Relaxed point defects in Cd3Zn2TeSe4 (Imm2)

Each is one defect in a periodic cell, named by the atoms that it adds and removes. Nearby atoms may have rearranged, and its site needn't be the most stable one. Unless it was free, the lattice is the bulk crystal's, which may come from another functional.

One interstitial Cu atom (Cd24CuSe32Te8Zn16), relaxed in r2SCAN with the lattice free:
81
Lattice="-8.4889 -0.0062 -5.9818 -8.4889 0.0062 5.9818 0 21.6437 -17.9233" pbc="T T T"
Se -8.474 19.28 -19.11
Zn -8.474 17.255 -17.723
Se -10.597 17.141 -16.376
Se -6.351 17.143 -16.375
Zn -10.597 15.289 -14.73
Zn -6.351 15.297 -14.719
Cd -14.841 19.219 -14.716
Cd -10.597 19.215 -14.713
Cd -6.352 19.219 -14.716
Cd -2.108 19.228 -14.713
Se -12.718 15.405 -13.382
Se -8.476 15.405 -13.382
Se -4.227 15.389 -13.38
Te -8.399 10.873 -13.062
Se -12.72 19.3 -13.129
Se -8.474 19.3 -13.129
Se -4.231 19.286 -13.128
Cu -10.597 9.912 -12.145
Cd -8.371 8.279 -11.726
Cd -4.219 13.317 -11.729
Cd -12.731 13.378 -11.689
Cd -8.462 13.378 -11.689
Zn -12.718 17.278 -11.741
Zn -8.475 17.278 -11.741
Zn -4.231 17.261 -11.741
Se -6.354 17.149 -10.394
Se -10.597 17.161 -10.394
Se -6.302 8.425 -10.132
Se -10.597 8.492 -10.141
Se -2.108 13.236 -10.116
Se -14.864 13.254 -10.119
Se -10.597 13.26 -10.126
Se -6.33 13.254 -10.119
Cd -14.78 10.834 -9.052
Cd -6.414 10.834 -9.052
Cd -10.597 10.898 -8.894
Cd -2.108 10.874 -8.933
Zn -10.597 6.319 -8.764
Zn -6.359 6.364 -8.766
Zn -10.597 15.31 -8.749
Zn -6.354 15.304 -8.738
Se -12.71 6.309 -7.425
Se -8.484 6.309 -7.425
Se -4.235 6.269 -7.427
Se -8.478 15.395 -7.398
Se -8.476 2.398 -7.169
Te -12.754 10.857 -7.129
Te -8.44 10.857 -7.129
Te -4.306 10.879 -7.08
Cd -8.475 0.02 -5.964
Zn -12.713 4.426 -5.785
Zn -8.481 4.426 -5.785
Zn -4.241 4.394 -5.787
Cd -12.677 8.387 -5.773
Cd -8.517 8.387 -5.773
Cd -4.334 8.285 -5.744
Cd -8.485 13.323 -5.747
Se -2.108 4.526 -4.452
Se -14.84 4.531 -4.439
Se -6.354 4.531 -4.439
Se -10.597 4.554 -4.432
Te -10.597 0.022 -4.161
Te -6.353 0.013 -4.162
Se -6.403 8.431 -4.151
Se -10.597 8.488 -4.127
Cd -14.843 2.454 -2.775
Cd -10.597 2.468 -2.78
Cd -6.351 2.454 -2.775
Cd -2.108 2.451 -2.775
Zn -10.597 6.413 -2.793
Zn -6.346 6.37 -2.784
Se -8.47 6.275 -1.446
Se -12.718 2.382 -1.192
Se -8.476 2.382 -1.192
Se -4.229 2.405 -1.187
Cd -12.719 0.008 0.019
Cd -8.475 0.008 0.019
Cd -4.229 0.026 0.018
Zn -8.464 4.401 0.194
Te -10.597 0.016 1.821
Te -6.352 0.019 1.82
